Relaxed structures from a DFT study of these cases:
- solid Al(iPr-guan)3; molecular crystal, 2 formula units per primitive cell, hypothetical packing copied from the In analogue
- gaseous Al(iPr-guan)3; 2 formula units per primitive cell, hypothetical packing copied from the In analogue

They can include metastable forms, forms that only their symmetry keeps from distorting, and reference structures, such as a clean host or a free molecule. Many lattices were held, and may come from another functional.

The crystal (AlC27H60N9), relaxed in rev-vdW-DF2 with the lattice free:
{"group": "P-1", "cell": {"a": 10.386, "b": 10.809, "c": 16.112, "alpha": 91.43, "beta": 95.77, "gamma": 116.31}, "sites": [["Al", "2i", 0.3213, 0.1308, 0.2543], ["C", "2i", 0.0239, 0.2984, 0.6576], ["C", "2i", 0.0275, 0.0351, 0.7236], ["C", "2i", 0.0285, 0.6422, 0.2069], ["C", "2i", 0.0512, 0.9791, 0.6411], ["C", "2i", 0.0746, 0.9692, 0.7962], ["C", "2i", 0.1147, 0.389, 0.099], ["C", "2i", 0.1241, 0.9202, 0.0541], ["C", "2i", 0.1581, 0.8847, 0.2663], ["C", "2i", 0.1707, 0.4118, 0.3177], ["C", "2i", 0.1938, 0.7077, 0.6108], ["C", "2i", 0.2281, 0.0732, 0.0493], ["C", "2i", 0.2541, 0.2608, 0.1495], ["C", "2i", 0.2847, 0.7604, 0.8306], ["C", "2i", 0.2902, 0.3752, 0.0155], ["C", "2i", 0.2959, 0.4262, 0.2689], ["C", "2i", 0.3006, 0.5979, 0.5253], ["C", "2i", 0.301, 0.9971, 0.4656], ["C", "2i", 0.3234, 0.2322, 0.501], ["C", "2i", 0.3421, 0.6767, 0.7807], ["C", "2i", 0.356, 0.0801, 0.0059], ["C", "2i", 0.3707, 0.8461, 0.2508], ["C", "2i", 0.39, 0.5945, 0.8419], ["C", "2i", 0.3952, 0.1524, 0.4606], ["C", "2i", 0.4039, 0.8127, 0.1646], ["C", "2i", 0.4374, 0.499, 0.3286], ["C", "2i", 0.4502, 0.7538, 0.6511], ["C", "2i", 0.4855, 0.0817, 0.6919], ["H", "2i", 0.0066, 0.7874, 0.3899], ["H", "2i", 0.0096, 0.856, 0.7893], ["H", "2i", 0.0111, 0.3832, 0.6265], ["H", "2i", 0.0201, 0.133, 0.3689], ["H", "2i", 0.0221, 0.544, 0.2289], ["H", "2i", 0.0269, 0.0286, 0.5868], ["H", "2i", 0.0298, 0.9066, 0.0853], ["H", "2i", 0.0355, 0.3597, 0.0418], ["H", "2i", 0.0545, 0.3461, 0.1518], ["H", "2i", 0.0615, 0.007, 0.8571], ["H", "2i", 0.0644, 0.3546, 0.28], ["H", "2i", 0.0789, 0.3795, 0.8268], ["H", "2i", 0.0849, 0.8688, 0.9904], ["H", "2i", 0.0998, 0.1476, 0.7328], ["H", "2i", 0.1031, 0.6119, 0.6269], ["H", "2i", 0.1081, 0.6791, 0.1623], ["H", "2i", 0.1405, 0.3376, 0.6811], ["H", "2i", 0.1549, 0.74, 0.5527], ["H", "2i", 0.1639, 0.9955, 0.6427], ["H", "2i", 0.1683, 0.5035, 0.1085], ["H", "2i", 0.1691, 0.1182, 0.0095], ["H", "2i", 0.1712, 0.3548, 0.3734], ["H", "2i", 0.1805, 0.8692, 0.0895], ["H", "2i", 0.1823, 0.5145, 0.3388], ["H", "2i", 0.1897, 0.9941, 0.7964], ["H", "2i", 0.1932, 0.9666, 0.4314], ["H", "2i", 0.1996, 0.6925, 0.8672], ["H", "2i", 0.2068, 0.4958, 0.5286], ["H", "2i", 0.214, 0.3338, 0.9571], ["H", "2i", 0.217, 0.2048, 0.4654], ["H", "2i", 0.2211, 0.7893, 0.6607], ["H", "2i", 0.2392, 0.8152, 0.7899], ["H", "2i", 0.2524, 0.6012, 0.7355], ["H", "2i", 0.2791, 0.64, 0.4663], ["H", "2i", 0.2893, 0.9738, 0.5313], ["H", "2i", 0.2985, 0.5279, 0.8745], ["H", "2i", 0.3025, 0.4952, 0.2182], ["H", "2i", 0.3026, 0.7476, 0.2773], ["H", "2i", 0.306, 0.7575, 0.1193], ["H", "2i", 0.3068, 0.2059, 0.566], ["H", "2i", 0.3168, 0.0216, 0.9442], ["H", "2i", 0.3434, 0.4897, 0.016], ["H", "2i", 0.3476, 0.9342, 0.4381], ["H", "2i", 0.3734, 0.838, 0.8747], ["H", "2i", 0.3739, 0.34, 0.0142], ["H", "2i", 0.3886, 0.345, 0.5019], ["H", "2i", 0.3964, 0.5806, 0.5224], ["H", "2i", 0.4146, 0.0335, 0.044], ["H", "2i", 0.415, 0.9842, 0.7173], ["H", "2i", 0.4297, 0.5289, 0.8108], ["H", "2i", 0.4306, 0.1488, 0.6881], ["H", "2i", 0.434, 0.1867, 0.9965], ["H", "2i", 0.4363, 0.4337, 0.38], ["H", "2i", 0.448, 0.5986, 0.3551], ["H", "2i", 0.462, 0.7482, 0.1701], ["H", "2i", 0.4665, 0.4802, 0.7027], ["H", "2i", 0.4738, 0.9094, 0.1381], ["H", "2i", 0.4776, 0.6667, 0.8886], ["H", "2i", 0.4991, 0.8206, 0.5023], ["H", "2i", 0.4991, 0.9433, 0.3718], ["N", "2i", 0.0694, 0.7449, 0.2768], ["N", "2i", 0.1226, 0.9883, 0.2778], ["N", "2i", 0.2163, 0.3333, 0.089], ["N", "2i", 0.2732, 0.2919, 0.2325], ["N", "2i", 0.2761, 0.1503, 0.1314], ["N", "2i", 0.2928, 0.9305, 0.2456], ["N", "2i", 0.3202, 0.6885, 0.5981], ["N", "2i", 0.4181, 0.1883, 0.3746], ["N", "2i", 0.4593, 0.7667, 0.7349]]}

A free molecule (1 Al, 27 C, 60 H and 9 N atoms), relaxed in rev-vdW-DF2:
97
pbc="F F F"
H -1.838 -3.57 -2.032
H -3.61 -3.717 -1.947
H -2.582 -4.76 -0.921
H -3.776 -2.041 1.349
H -3.901 -3.788 1.033
H -4.819 -2.636 0.021
H 3.586 -1.818 2.02
H 3.628 -1.746 3.798
H 4.658 -0.642 2.84
H 1.733 1.431 3.898
H 3.487 1.228 4.119
H 2.354 0.132 4.961
H 1.88 2.179 -3.459
H 0.715 2.935 -4.588
H 1.694 3.949 -3.489
H -0.325 4.971 -2.314
H -1.585 3.818 -1.777
H -1.298 4.074 -3.515
H 0.703 -3.051 2.007
H 1.995 -2.696 0.842
H 1.537 -4.392 1.176
H 0.201 -3.818 -2.252
H 1.283 -4.8 -1.233
H 1.699 -3.108 -1.61
H -4.228 1.703 -1.503
H -2.791 0.964 -2.261
H -2.588 2.103 -0.914
H -4.063 -0.042 1.782
H -4.922 1.163 0.79
H -3.291 1.517 1.417
H 3.297 -1.383 -1.534
H 3.963 -1.996 -0.003
H 4.935 -0.902 -1.019
H 2.948 2.21 -0.51
H 2.743 1.041 -1.831
H 4.384 1.479 -1.274
H -0.304 1.73 4.074
H -1.487 0.651 4.855
H -1.789 1.274 3.212
H -0.969 -2.354 2.712
H -2.181 -1.082 2.456
H -1.835 -1.664 4.11
H 2.113 2.847 1.125
H 1.285 4.187 1.963
H 0.794 2.493 2.261
H -2.008 3.949 0.241
H -1.051 4.783 1.491
H -1.58 3.099 1.743
H 2.211 0.176 -3.843
H 1.242 -0.896 -4.885
H 1.664 -1.399 -3.227
H -2.003 -0.616 -3.073
H -0.763 -1.86 -2.814
H -1.143 -1.312 -4.473
H -0.669 -4.016 0.13
H -3.967 -0.616 -0.693
H 3.955 0.382 0.897
H 0.436 -0.702 3.989
H 0.462 4.032 -0.36
H -0.218 0.92 -3.963
C -1.734 -1.733 -0.211
C 1.643 -0.119 1.828
C 0.091 1.852 -1.617
N -2.718 -2.716 -0.33
N 2.575 -0.187 2.865
N 0.143 2.904 -2.535
N -0.415 -1.973 -0.279
N -1.99 -0.43 -0.013
N 1.961 -0.155 0.524
N 0.318 -0.011 2.011
N -0.104 2.011 -0.298
N 0.23 0.558 -1.944
C -2.677 -3.743 -1.35
C -3.861 -2.79 0.556
C 3.667 -1.138 2.873
C 2.526 0.687 4.018
C 1.151 2.987 -3.571
C -0.807 3.996 -2.525
C 1.152 -3.366 1.056
C 0.867 -3.79 -1.377
C -3.221 1.298 -1.308
C -3.934 0.725 1.004
C 3.915 -1.116 -0.662
C 3.349 1.288 -0.949
C -1.009 0.905 3.895
C -1.388 -1.43 3.13
C 1.141 3.199 1.495
C -1.214 3.815 0.99
C 1.376 -0.539 -3.851
C -1.032 -0.989 -3.425
C 0.15 -3.31 -0.104
C -3.3 0.163 -0.278
C 3.313 0.113 0.037
C -0.33 -0.33 3.282
C 0.095 3.292 0.377
C 0.071 0.072 -3.314
Al 0 0 0
